Relaxed structures from a DFT study of interstitial O in amorphous Ga2O3

They can include metastable forms and reference structures, such as a clean host or a free molecule. Learned potentials proposed many of the starting structures, and made any amorphous part.

A periodic cell (Ga72O109), relaxed in r2SCAN:
181
Lattice="12.8758 0 0 0 12.8758 0 0 0 12.8758" pbc="T T T"
O 0.059 3.061 0.042
O 1.763 0.749 0.078
O 2.992 3.419 0.121
Ga 1.103 7.628 0.13
Ga 10.972 9.523 0.153
O 7.886 6.233 0.345
O 2.549 8.894 0.261
O 1.216 11.047 0.365
Ga 11.312 2.244 0.74
Ga 1.551 2.401 0.825
Ga 3.859 7.8 0.838
O 12.514 8.64 0.785
Ga 4.759 3.134 0.923
O 2.582 6.469 0.874
O 12.064 0.496 1.041
O 4.734 1.23 1.034
O 8.305 12.072 0.976
Ga 6.986 10.749 1.145
O 10.774 4.333 1.228
Ga 6.704 7.396 1.246
O 6.363 4.073 1.323
O 9.501 2.062 1.477
Ga 12.215 5.43 1.542
O 7.592 9.018 1.451
O 10.409 9.456 1.947
Ga 1.312 10.583 2.128
O 5.569 11.414 2.104
Ga 8.818 0.5 2.202
Ga 2.629 5.175 2.189
O 4.827 8.602 2.192
Ga 5.508 0.359 2.495
O 3.841 3.755 2.496
O 0.801 4.844 2.534
O 11.391 6.724 2.578
Ga 11.922 8.489 2.612
O 1.541 2.321 2.683
O 11.703 2.349 2.674
O 6.284 6.435 2.803
O 2.824 11.198 2.844
Ga 11.965 0.257 2.888
O 7.161 1.078 2.899
Ga 6.981 4.705 2.912
Ga 8.855 9.25 2.886
O 0.957 8.849 2.954
Ga 9.958 3.197 3.052
O 8.807 4.733 3.094
Ga 4.336 10.284 3.115
O 12.829 11.415 3.164
O 10.167 12.764 3.322
Ga 0.108 3.353 3.549
O 3.343 6.306 3.492
O 8.012 10.667 3.626
Ga 3.143 2.445 3.718
Ga 10.083 6.003 3.718
O 8.87 7.541 3.668
O 4.352 0.977 3.787
Ga 4.917 7.354 3.807
O 11.165 4.387 4.089
O 6.405 3.618 4.309
Ga 1.96 8.42 4.449
O 11.399 9.089 4.395
O 9.189 2.124 4.462
O 3.745 8.82 4.463
O 12.226 0.868 4.669
Ga 7.333 1.95 4.671
O 6.211 8.384 4.734
Ga 12.549 10.478 4.772
O 4.736 11.179 4.798
O 2.184 1.328 5.042
Ga 10.341 0.681 5.107
Ga 7.704 7.423 5.134
Ga 3.592 12.727 5.134
O 3.086 3.782 5.176
Ga 7.768 11.449 5.239
O 0.398 3.791 5.329
Ga 3.146 5.622 5.268
O 6.886 0.254 5.421
O 10.731 6.456 5.45
O 1.706 6.878 5.416
O 4.981 6.075 5.57
O 1.129 9.609 5.612
Ga 10.541 8.245 5.83
Ga 5.219 9.653 5.762
Ga 0.583 0.182 5.945
Ga 11.814 4.897 5.877
O 7.744 5.676 5.872
Ga 6.232 4.477 6.008
O 9.357 12.071 5.981
O 12.097 11.64 6.099
Ga 1.725 2.779 6.163
O 8.745 8.508 6.209
O 2.19 12 6.248
O 6.81 10.446 6.523
O 6.835 2.661 6.616
O 4.389 0.561 6.719
O 10.388 1.37 6.902
Ga 6.201 0.683 7.122
O 0.557 1.563 7.156
Ga 1.344 7.024 7.249
O 4.545 8.65 7.165
Ga 1.853 10.269 7.216
O 12.788 5.918 7.269
O 11.273 9.099 7.266
O 10.973 4.178 7.435
O 2.976 6.069 7.448
Ga 5.028 6.861 7.513
Ga 9.373 0.001 7.666
O 5.256 4.867 7.75
Ga 8.276 6.055 7.688
O 6.898 7.346 7.739
Ga 7.524 9.154 7.701
Ga 11.688 10.847 7.82
O 2.401 3.127 7.86
O 7.765 0.695 8.128
Ga 3.514 12.54 8.094
Ga 11.012 2.498 8.191
O 1.406 8.585 8.207
O 3.409 10.689 8.21
O 0.581 11.229 8.186
Ga 7.838 2.651 8.325
Ga 3.414 4.527 8.321
O 9.875 6.644 8.302
O 7.738 4.543 8.539
Ga 11.484 5.64 8.593
O 10.611 12.07 8.723
O 5.28 12.766 8.805
Ga 1.244 1.983 8.896
Ga 10.529 8.458 8.912
O 8.898 9.257 8.926
Ga 4.56 9.306 8.991
O 2.216 0.368 9.205
O 6.391 9.87 9.23
O 9.439 2.429 9.278
O 12.314 2.218 9.426
O 6.3 2.609 9.441
O 4.719 7.403 9.425
Ga 6.01 4.435 9.492
O 11.889 7.353 9.528
O 11.673 9.921 9.68
Ga 0.429 8.92 9.835
Ga 1.029 11.948 9.793
O 4.05 4.366 10.002
O 5.822 12.615 10.138
O 12.229 4.887 10.194
O 1.577 2.945 10.507
Ga 7.908 9.74 10.467
O 1.511 10.353 10.557
Ga 10.802 11.772 10.653
O 4.196 9.667 10.819
O 8.935 11.198 10.76
O 12.642 12.685 10.843
O 6.447 5.53 10.892
Ga 5.776 7.247 10.914
Ga 5.892 1.661 10.974
Ga 12.623 3.224 11.011
O 4.024 1.437 11.132
Ga 9.202 2.074 11.117
O 7.436 8.057 11.083
Ga 5.273 11.106 11.139
Ga 3.283 3.17 11.173
Ga 12.163 6.463 11.198
O 0.796 7.703 11.179
O 9.989 0.443 11.559
O 7.528 1.151 11.638
O 10.284 6.113 11.67
O 10.818 2.927 11.793
O 8.443 3.731 11.877
O 9.82 8.771 11.876
O 5.526 3.266 12.036
Ga 8.861 7.267 12.011
Ga 2.609 10.325 12.011
Ga 8.37 12.413 12.002
O 6.774 10.85 12.142
O 3.903 11.648 12.322
Ga 6.906 4.542 12.45
O 11.37 11.13 12.363
Ga 9.982 4.499 12.454
Ga 3.517 0.5 12.66
Ga 0.001 12.303 12.665
O 5.347 7.327 12.767
O 0.021 6.047 12.874

A periodic cell (Ga72O109), relaxed in HSE06:
181
Lattice="12.8758 0 0 0 12.8758 0 0 0 12.8758" pbc="T T T"
O 0.059 3.063 0.036
O 1.761 0.76 0.096
O 2.993 3.418 0.115
Ga 1.104 7.631 0.117
O 2.554 8.887 0.218
Ga 10.994 9.507 0.163
O 7.89 6.241 0.331
O 1.201 11.052 0.37
Ga 11.321 2.253 0.757
Ga 1.55 2.413 0.828
Ga 3.861 7.814 0.825
O 12.541 8.649 0.81
Ga 4.757 3.143 0.923
O 2.584 6.484 0.883
O 12.056 0.498 1.047
O 8.309 12.083 0.99
O 4.729 1.242 1.051
O 10.787 4.33 1.214
Ga 6.716 7.4 1.231
Ga 6.989 10.769 1.179
O 6.353 4.094 1.323
O 9.511 2.073 1.495
Ga 12.216 5.434 1.533
O 7.583 9.029 1.454
O 10.414 9.436 1.948
Ga 1.296 10.583 2.133
O 5.572 11.43 2.136
Ga 8.815 0.515 2.2
Ga 2.63 5.19 2.195
O 4.807 8.617 2.189
Ga 5.504 0.374 2.512
O 3.83 3.762 2.487
O 0.802 4.854 2.524
O 11.397 6.721 2.578
Ga 11.93 8.482 2.623
O 1.544 2.344 2.682
O 11.711 2.351 2.683
O 6.29 6.447 2.788
O 2.816 11.193 2.821
Ga 11.952 0.25 2.893
O 7.16 1.09 2.902
Ga 6.986 4.714 2.908
Ga 8.858 9.242 2.879
O 0.957 8.858 2.976
Ga 9.963 3.197 3.065
O 8.812 4.734 3.088
Ga 4.324 10.297 3.122
O 12.817 11.411 3.17
O 10.156 12.782 3.324
Ga 0.114 3.367 3.541
O 3.363 6.306 3.495
O 8.022 10.659 3.624
Ga 3.14 2.455 3.721
Ga 10.088 6.002 3.711
O 8.871 7.537 3.663
O 4.344 0.984 3.797
Ga 4.918 7.373 3.779
O 11.165 4.389 4.085
O 6.421 3.631 4.311
O 11.404 9.085 4.398
O 9.19 2.132 4.474
Ga 1.966 8.431 4.463
O 3.749 8.824 4.46
O 12.216 0.848 4.673
Ga 7.335 1.96 4.669
O 6.206 8.369 4.735
Ga 12.549 10.474 4.778
O 4.71 11.178 4.81
O 2.188 1.345 5.043
Ga 10.337 0.687 5.111
Ga 7.702 7.412 5.123
O 3.074 3.797 5.171
Ga 7.77 11.456 5.226
Ga 3.582 12.741 5.151
O 0.391 3.789 5.321
Ga 3.166 5.631 5.267
O 6.884 0.261 5.413
O 10.738 6.452 5.439
O 1.738 6.887 5.428
O 4.989 6.063 5.589
O 1.129 9.612 5.619
Ga 10.544 8.236 5.823
Ga 5.219 9.65 5.755
Ga 11.816 4.895 5.875
O 7.745 5.674 5.872
Ga 0.572 0.182 5.952
Ga 6.232 4.485 6.012
O 9.347 12.09 5.974
O 12.095 11.628 6.107
Ga 1.721 2.787 6.159
O 8.748 8.491 6.192
O 2.166 12.006 6.225
O 6.822 10.432 6.492
O 6.821 2.663 6.616
O 4.388 0.547 6.737
O 10.399 1.359 6.916
Ga 6.198 0.697 7.108
O 0.565 1.567 7.151
O 4.566 8.653 7.169
Ga 1.844 10.286 7.215
O 12.794 5.92 7.259
Ga 1.353 7.023 7.255
O 11.269 9.093 7.256
O 10.992 4.172 7.436
O 2.982 6.08 7.476
Ga 5.034 6.864 7.522
Ga 9.369 0.001 7.663
Ga 8.281 6.046 7.684
O 6.907 7.336 7.729
Ga 7.536 9.137 7.664
O 5.254 4.871 7.765
Ga 11.682 10.837 7.823
O 2.393 3.144 7.855
O 7.76 0.701 8.109
Ga 3.53 12.537 8.123
Ga 11.004 2.499 8.2
O 1.397 8.589 8.202
O 3.409 10.692 8.188
O 0.571 11.235 8.187
Ga 7.827 2.65 8.33
Ga 3.414 4.532 8.327
O 9.882 6.628 8.29
O 7.731 4.538 8.532
Ga 11.497 5.634 8.587
O 10.572 12.029 8.726
O 5.288 12.755 8.825
Ga 1.245 1.987 8.886
Ga 10.542 8.441 8.897
O 8.909 9.233 8.895
Ga 4.582 9.321 8.987
O 2.208 0.364 9.201
O 6.418 9.86 9.186
O 9.428 2.424 9.28
O 12.317 2.217 9.42
O 6.298 2.612 9.448
O 4.747 7.422 9.436
Ga 6.006 4.433 9.496
O 11.888 7.335 9.519
O 11.679 9.904 9.666
Ga 0.434 8.921 9.829
Ga 1.015 11.951 9.792
O 4.047 4.353 10.005
O 5.801 12.618 10.137
O 12.233 4.878 10.194
Ga 7.902 9.72 10.399
O 1.574 2.936 10.501
O 1.51 10.361 10.552
Ga 10.781 11.749 10.659
O 4.208 9.718 10.795
O 8.93 11.134 10.807
O 12.626 12.666 10.847
O 6.449 5.523 10.896
Ga 5.8 7.245 10.919
Ga 5.892 1.671 10.983
Ga 12.623 3.216 11.006
Ga 9.195 2.048 11.117
O 7.455 8.069 11.095
O 4.028 1.44 11.154
Ga 3.273 3.163 11.172
Ga 12.15 6.457 11.192
O 0.772 7.707 11.175
Ga 5.256 11.145 11.183
O 9.952 0.405 11.534
O 7.52 1.136 11.631
O 10.275 6.067 11.641
O 10.818 2.891 11.797
O 8.445 3.707 11.891
O 9.913 8.696 11.874
O 5.537 3.264 12.046
Ga 8.884 7.252 12.001
Ga 2.59 10.344 12.013
Ga 8.333 12.383 12.004
O 6.749 10.922 12.186
O 3.875 11.662 12.341
Ga 9.99 4.468 12.443
O 11.364 11.116 12.366
Ga 6.916 4.533 12.451
Ga 3.51 0.515 12.684
Ga 12.852 12.295 12.669
O 5.355 7.348 12.764
O 0.008 6.064 12.87

A periodic cell (Ga72O109, charge -1, net moment 1 μB), relaxed in r2SCAN:
181
Lattice="12.8758 0 0 0 12.8758 0 0 0 12.8758" pbc="T T T"
O 1.788 0.855 0.018
O 12.684 6.215 0.024
O 12.846 3.108 0.055
Ga 1.055 7.667 0.138
Ga 11.066 9.518 0.177
O 2.511 8.975 0.312
O 1.199 11.145 0.33
O 2.717 3.673 0.35
O 7.841 6.25 0.371
Ga 11.251 2.222 0.69
O 2.514 6.511 0.748
Ga 3.815 7.815 0.782
Ga 1.45 2.416 0.871
O 12.665 8.867 0.944
O 8.258 12.086 0.945
O 12.067 0.512 1.02
O 4.732 1.288 1.125
Ga 4.903 3.167 1.148
Ga 6.935 10.779 1.116
O 10.673 4.352 1.186
Ga 6.665 7.454 1.25
O 6.668 3.803 1.397
O 7.581 9.066 1.425
O 9.483 2.036 1.472
Ga 12.158 5.39 1.521
Ga 2.615 5.017 1.884
O 10.382 9.431 1.914
Ga 1.218 10.42 2.028
O 5.52 11.406 2.086
Ga 8.819 0.472 2.193
O 4.837 8.554 2.15
O 0.783 4.797 2.444
Ga 5.482 0.332 2.554
O 11.698 2.371 2.634
O 3.896 3.699 2.609
O 11.39 6.725 2.575
O 1.514 2.274 2.745
Ga 11.895 8.486 2.675
O 2.747 11.035 2.727
O 6.275 6.392 2.752
Ga 11.99 0.234 2.874
O 7.162 1.032 2.901
Ga 7.054 4.708 2.905
Ga 8.838 9.311 2.876
Ga 9.986 3.209 3.022
O 0.907 8.78 3.082
Ga 4.282 10.23 3.067
O 12.816 11.373 3.132
O 8.858 4.752 3.162
O 3.324 6.218 3.281
O 10.187 12.758 3.308
Ga 0.093 3.365 3.555
O 8.874 7.578 3.621
O 7.995 10.729 3.627
Ga 10.11 6.025 3.733
Ga 3.126 2.374 3.767
Ga 4.877 7.292 3.753
O 4.321 0.89 3.871
O 11.218 4.402 4.095
O 6.417 3.632 4.289
O 9.228 2.135 4.437
O 3.725 8.751 4.431
O 11.338 9.153 4.392
Ga 1.944 8.38 4.523
O 12.252 0.899 4.646
Ga 7.378 1.995 4.602
O 6.178 8.368 4.668
O 4.709 11.12 4.734
Ga 12.596 10.474 4.777
Ga 3.148 5.527 5.011
Ga 10.369 0.681 5.099
Ga 7.69 7.457 5.056
O 2.223 1.319 5.165
O 3.112 3.724 5.214
Ga 7.686 11.542 5.23
Ga 3.578 12.628 5.242
O 0.429 3.812 5.336
O 6.825 0.378 5.416
O 10.768 6.488 5.442
O 4.921 6.056 5.478
O 1.828 6.796 5.461
O 1.043 9.483 5.715
Ga 5.191 9.619 5.717
O 7.748 5.726 5.794
Ga 10.538 8.275 5.823
Ga 11.866 4.937 5.899
Ga 0.586 0.199 5.955
Ga 6.238 4.547 5.96
O 2.051 11.847 6
O 9.274 12.168 5.974
O 12.04 11.672 6.054
Ga 1.703 2.785 6.219
O 8.73 8.502 6.175
O 6.778 10.444 6.459
O 6.954 2.793 6.586
O 4.482 0.112 6.88
O 10.434 1.391 6.905
Ga 6.132 1.011 7.061
O 0.575 1.545 7.237
O 4.502 8.684 7.164
O 11.241 9.181 7.236
Ga 1.842 10.335 7.228
O 12.831 5.985 7.28
Ga 1.44 7.038 7.304
O 11.065 4.195 7.467
Ga 4.951 6.889 7.529
Ga 8.306 6.147 7.593
Ga 7.494 9.159 7.618
Ga 9.297 0.106 7.66
O 5.309 4.912 7.702
O 3.056 6.186 7.691
O 6.861 7.369 7.672
Ga 11.645 10.935 7.786
O 2.338 3.25 7.891
O 7.668 0.768 8.14
Ga 11.147 2.492 8.196
O 9.919 6.702 8.193
O 1.416 8.636 8.246
O 0.55 11.341 8.15
Ga 7.941 2.774 8.288
Ga 3.482 4.539 8.346
O 3.381 10.729 8.286
O 5.069 1.803 8.48
O 7.822 4.648 8.475
Ga 3.828 12.523 8.543
Ga 11.537 5.687 8.626
O 10.472 12.066 8.713
Ga 10.508 8.503 8.838
O 8.855 9.271 8.869
Ga 1.38 2.076 9.022
Ga 4.506 9.321 9.026
O 9.509 2.407 9.227
O 6.36 9.876 9.162
O 2.295 0.418 9.311
O 12.442 2.343 9.482
Ga 6.103 4.577 9.458
O 11.849 7.43 9.504
O 4.797 7.458 9.464
O 11.634 10.001 9.65
O 6.631 2.83 9.689
Ga 0.396 8.986 9.834
Ga 1.018 12.026 9.768
O 5.166 12.424 9.851
O 4.197 4.441 9.987
Ga 5.755 1.301 10.335
O 12.239 5.039 10.28
Ga 7.804 9.767 10.349
O 1.486 10.43 10.537
O 1.721 3.115 10.617
Ga 10.773 11.711 10.629
O 12.574 12.706 10.803
O 6.641 5.625 10.857
Ga 5.851 7.284 10.94
O 4.144 9.665 10.873
Ga 9.072 2.004 11.037
Ga 12.701 3.391 11.044
O 9.016 10.921 10.997
O 0.628 7.853 11.246
O 7.52 8.155 11.19
Ga 5.144 11.159 11.181
O 7.337 0.92 11.284
O 4.212 1.73 11.32
Ga 11.851 6.687 11.276
Ga 3.439 3.492 11.417
O 10.022 5.859 11.398
O 9.856 0.374 11.481
O 10.742 2.843 11.754
O 8.281 3.561 11.927
Ga 8.268 12.333 11.945
Ga 8.887 7.184 11.988
O 10.416 8.222 11.967
Ga 2.545 10.396 12.031
O 6.69 10.925 12.104
O 5.06 4.044 12.416
Ga 9.86 4.361 12.399
O 11.354 11.127 12.36
O 3.829 11.743 12.356
Ga 6.849 4.601 12.495
Ga 12.841 12.333 12.618
Ga 3.558 0.632 12.665
O 5.341 7.381 12.742

A periodic cell (Ga72O109, charge -1, net moment 1 μB), relaxed in HSE06:
181
Lattice="12.8758 0 0 0 12.8758 0 0 0 12.8758" pbc="T T T"
O 12.846 3.088 0.04
O 12.684 6.219 0.019
O 1.812 0.864 0.05
Ga 1.054 7.67 0.125
Ga 11.064 9.495 0.184
O 2.697 3.702 0.334
O 2.511 8.973 0.283
O 1.179 11.144 0.335
O 7.828 6.259 0.364
Ga 11.258 2.223 0.697
O 2.51 6.529 0.758
Ga 3.811 7.827 0.777
Ga 1.456 2.428 0.869
O 12.664 8.855 0.946
O 8.25 12.099 0.944
O 12.055 0.503 1.026
O 4.755 1.286 1.131
Ga 6.934 10.788 1.12
Ga 4.93 3.161 1.157
O 10.688 4.348 1.18
Ga 6.658 7.46 1.247
O 6.674 3.819 1.403
O 7.571 9.073 1.433
O 9.494 2.044 1.487
Ga 12.159 5.398 1.516
Ga 2.617 5.017 1.868
O 10.385 9.418 1.92
Ga 1.216 10.436 2.039
O 4.833 8.554 2.146
O 5.533 11.407 2.11
Ga 8.816 0.482 2.19
O 0.784 4.801 2.431
Ga 5.487 0.333 2.567
O 11.708 2.37 2.64
O 3.889 3.685 2.587
O 11.399 6.725 2.579
O 1.517 2.295 2.742
Ga 11.902 8.484 2.679
O 2.76 11.028 2.702
O 6.286 6.399 2.751
Ga 11.979 0.232 2.88
O 7.165 1.036 2.909
Ga 7.07 4.719 2.909
Ga 8.838 9.305 2.875
Ga 9.998 3.21 3.029
O 0.908 8.796 3.088
Ga 4.284 10.229 3.075
O 12.816 11.376 3.142
O 8.873 4.755 3.159
O 3.342 6.205 3.273
O 10.178 12.774 3.31
Ga 0.1 3.379 3.546
O 8.881 7.579 3.63
O 8.014 10.72 3.641
Ga 10.12 6.025 3.733
Ga 4.881 7.291 3.745
Ga 3.124 2.372 3.761
O 4.316 0.886 3.872
O 11.225 4.403 4.094
O 6.438 3.643 4.293
O 9.231 2.145 4.446
O 3.729 8.744 4.419
O 11.353 9.146 4.396
Ga 1.95 8.382 4.522
Ga 7.383 2.001 4.607
O 12.242 0.879 4.652
O 6.177 8.357 4.672
O 4.69 11.109 4.747
Ga 12.601 10.469 4.782
Ga 3.159 5.527 4.997
Ga 10.366 0.695 5.103
Ga 7.692 7.455 5.057
O 2.226 1.321 5.16
O 3.102 3.727 5.196
Ga 7.701 11.544 5.231
O 0.427 3.807 5.331
Ga 3.58 12.635 5.257
O 6.831 0.379 5.415
O 10.779 6.484 5.438
O 4.922 6.046 5.481
O 1.849 6.8 5.463
O 1.062 9.493 5.709
Ga 5.202 9.614 5.716
O 7.745 5.73 5.798
Ga 10.539 8.268 5.816
Ga 11.872 4.933 5.9
Ga 0.586 0.2 5.958
Ga 6.241 4.553 5.965
O 2.051 11.858 6.011
O 9.279 12.187 5.973
O 12.057 11.659 6.065
Ga 1.708 2.787 6.211
O 8.736 8.489 6.174
O 6.794 10.434 6.447
O 6.946 2.793 6.585
O 4.483 0.124 6.893
O 10.445 1.39 6.92
Ga 6.137 1.009 7.056
O 0.597 1.546 7.232
O 4.521 8.685 7.165
O 11.236 9.176 7.229
Ga 1.836 10.341 7.231
O 12.838 5.985 7.276
Ga 1.445 7.036 7.303
O 11.081 4.194 7.47
Ga 4.954 6.892 7.537
Ga 8.305 6.144 7.595
Ga 7.5 9.152 7.61
Ga 9.304 0.11 7.662
O 5.302 4.92 7.708
O 3.057 6.199 7.713
O 6.865 7.367 7.667
Ga 11.646 10.924 7.789
O 2.344 3.259 7.882
O 7.673 0.773 8.128
Ga 11.133 2.501 8.212
O 9.922 6.688 8.186
O 1.399 8.635 8.239
O 0.546 11.333 8.162
Ga 7.927 2.773 8.293
O 3.382 10.72 8.277
Ga 3.476 4.55 8.355
O 5.077 1.82 8.475
O 7.808 4.646 8.467
Ga 3.818 12.508 8.542
Ga 11.546 5.685 8.621
O 10.46 12.043 8.708
Ga 10.513 8.488 8.824
O 8.859 9.244 8.864
Ga 1.385 2.078 9.007
Ga 4.523 9.326 9.024
O 6.373 9.881 9.15
O 9.497 2.413 9.231
O 2.286 0.41 9.305
O 12.446 2.337 9.475
Ga 6.096 4.572 9.459
O 11.839 7.416 9.507
O 4.814 7.469 9.467
O 11.633 9.986 9.642
O 6.621 2.827 9.682
Ga 0.397 8.988 9.831
Ga 1.008 12.025 9.774
O 5.154 12.436 9.852
O 4.191 4.441 9.993
Ga 5.753 1.307 10.345
O 12.231 5.027 10.279
Ga 7.811 9.749 10.331
O 1.482 10.433 10.541
O 1.726 3.11 10.604
Ga 10.751 11.701 10.624
O 12.559 12.68 10.813
O 6.629 5.616 10.86
Ga 5.854 7.277 10.946
O 4.149 9.686 10.857
Ga 9.068 2 11.041
Ga 12.713 3.383 11.035
O 8.99 10.924 10.982
O 0.615 7.851 11.239
O 7.521 8.15 11.187
Ga 5.14 11.172 11.184
O 7.335 0.923 11.283
O 4.215 1.732 11.332
Ga 11.848 6.676 11.273
Ga 3.438 3.492 11.422
O 10.024 5.853 11.415
O 9.838 0.361 11.467
O 10.734 2.826 11.762
O 8.284 3.559 11.937
Ga 8.252 12.33 11.942
Ga 8.885 7.175 11.988
O 10.407 8.21 11.976
Ga 2.538 10.41 12.034
O 6.676 10.947 12.118
O 5.065 4.031 12.427
Ga 9.867 4.348 12.4
O 11.323 11.104 12.357
O 3.822 11.751 12.352
Ga 6.851 4.598 12.495
Ga 12.793 12.301 12.625
Ga 3.569 0.636 12.681
O 5.337 7.391 12.741

A periodic cell (Ga72O109, charge -2), relaxed in r2SCAN:
181
Lattice="12.8758 0 0 0 12.8758 0 0 0 12.8758" pbc="T T T"
O 1.794 0.85 0.002
O 12.68 6.218 0.028
O 12.836 3.098 0.051
Ga 1.051 7.668 0.142
Ga 11.073 9.532 0.186
O 2.69 3.677 0.346
O 2.507 8.971 0.33
O 1.195 11.14 0.341
O 7.837 6.26 0.374
Ga 11.241 2.213 0.677
O 2.509 6.502 0.737
Ga 3.813 7.8 0.767
Ga 1.44 2.404 0.861
O 8.282 12.085 0.939
O 12.076 0.511 1.021
O 12.667 8.869 0.956
O 4.75 1.285 1.105
Ga 6.973 10.768 1.113
Ga 4.928 3.157 1.152
O 10.675 4.36 1.194
Ga 6.654 7.455 1.257
O 6.683 3.795 1.399
O 7.598 9.052 1.437
O 9.482 2.035 1.473
Ga 12.162 5.39 1.527
Ga 2.617 4.996 1.867
O 10.39 9.44 1.925
Ga 1.221 10.415 2.035
O 5.533 11.39 2.04
O 4.851 8.524 2.137
Ga 8.818 0.471 2.196
O 0.784 4.789 2.445
Ga 5.486 0.311 2.525
O 11.693 2.373 2.629
O 3.893 3.666 2.601
O 11.399 6.727 2.584
O 1.502 2.258 2.735
Ga 11.897 8.491 2.689
O 2.76 11.005 2.73
O 6.277 6.378 2.752
Ga 11.993 0.229 2.875
O 7.158 1.021 2.897
Ga 7.062 4.699 2.91
Ga 8.847 9.309 2.891
Ga 9.986 3.206 3.025
Ga 4.305 10.193 3.023
O 0.905 8.781 3.103
O 12.828 11.37 3.144
O 8.866 4.753 3.164
O 3.322 6.189 3.263
O 10.19 12.758 3.308
Ga 0.092 3.356 3.555
O 8.885 7.576 3.63
O 8.004 10.733 3.627
Ga 10.118 6.022 3.741
O 4.292 0.842 3.82
Ga 3.119 2.342 3.756
Ga 4.878 7.258 3.766
O 11.221 4.399 4.104
O 6.429 3.629 4.294
O 9.22 2.133 4.437
O 3.727 8.71 4.42
O 11.351 9.159 4.406
Ga 1.948 8.365 4.537
O 12.251 0.906 4.641
Ga 7.365 1.987 4.615
O 6.183 8.35 4.662
O 4.756 11.063 4.652
Ga 12.634 10.465 4.798
Ga 3.144 5.504 4.994
Ga 10.369 0.679 5.104
Ga 7.695 7.451 5.061
O 2.22 1.31 5.157
O 3.121 3.702 5.205
Ga 7.682 11.555 5.23
Ga 3.582 12.549 5.177
O 0.44 3.814 5.333
O 6.839 0.384 5.421
O 10.781 6.491 5.446
O 4.913 6.031 5.459
O 1.83 6.771 5.464
Ga 5.206 9.612 5.705
O 7.74 5.722 5.789
Ga 10.544 8.277 5.831
O 1.052 9.445 5.753
Ga 0.601 0.202 5.936
Ga 11.882 4.941 5.904
O 2.02 11.801 5.904
Ga 6.219 4.546 5.975
O 12.045 11.676 6.049
O 9.279 12.168 5.977
Ga 1.714 2.778 6.218
O 8.736 8.487 6.185
O 6.793 10.429 6.445
O 6.854 2.785 6.616
O 4.522 12.778 6.742
O 10.435 1.397 6.903
Ga 6.035 0.982 7.069
O 0.599 1.536 7.229
O 4.491 8.718 7.166
O 11.241 9.194 7.24
Ga 1.886 10.365 7.241
O 12.832 6.006 7.284
Ga 1.444 7.059 7.308
O 11.072 4.206 7.469
Ga 8.304 6.152 7.585
Ga 4.939 6.926 7.588
Ga 7.49 9.164 7.63
Ga 9.281 0.122 7.661
O 5.298 4.939 7.723
O 3.055 6.217 7.723
O 6.855 7.374 7.671
Ga 11.654 10.952 7.786
O 2.308 3.296 7.891
O 7.642 0.772 8.119
O 0.562 11.35 8.143
Ga 11.116 2.504 8.207
O 9.916 6.713 8.192
Ga 7.884 2.756 8.312
O 1.432 8.649 8.267
O 3.378 10.817 8.329
Ga 3.476 4.559 8.361
O 7.82 4.647 8.439
O 4.921 1.521 8.521
Ga 3.926 12.707 8.534
Ga 11.534 5.702 8.625
O 10.473 12.082 8.706
Ga 10.506 8.522 8.842
O 8.854 9.282 8.878
Ga 1.381 2.086 9.022
Ga 4.491 9.408 9.034
O 9.491 2.403 9.221
O 6.367 9.872 9.152
O 2.29 0.447 9.319
O 12.436 2.355 9.469
Ga 6.119 4.557 9.471
O 11.842 7.443 9.509
O 4.784 7.515 9.473
O 11.639 10.015 9.648
O 6.72 2.872 9.792
Ga 0.399 9.002 9.838
Ga 1.057 12.035 9.757
O 5.186 12.377 9.945
O 4.199 4.442 9.997
Ga 5.753 1.33 10.249
O 12.232 5.051 10.281
Ga 7.795 9.796 10.36
O 1.71 3.135 10.618
O 1.479 10.438 10.556
Ga 10.783 11.741 10.626
O 12.59 12.701 10.794
O 6.638 5.645 10.851
Ga 5.854 7.306 10.929
O 4.14 9.665 10.911
Ga 9.017 2.023 11.032
Ga 12.687 3.394 11.037
O 9.027 10.942 10.988
O 7.526 8.169 11.186
O 7.338 0.921 11.285
O 4.226 1.759 11.328
Ga 11.845 6.698 11.279
O 0.618 7.865 11.254
Ga 5.141 11.155 11.257
Ga 3.435 3.496 11.423
O 10.02 5.874 11.405
O 9.867 0.403 11.48
O 10.734 2.858 11.745
Ga 8.281 12.352 11.938
O 8.288 3.578 11.973
Ga 8.882 7.197 11.995
O 10.415 8.232 11.985
Ga 2.548 10.394 12.043
O 6.72 10.877 12.111
Ga 9.867 4.373 12.408
O 11.358 11.138 12.362
O 3.825 11.733 12.431
O 5.04 4.095 12.451
Ga 6.842 4.616 12.489
Ga 3.571 0.641 12.637
Ga 12.855 12.338 12.61
O 5.344 7.385 12.732
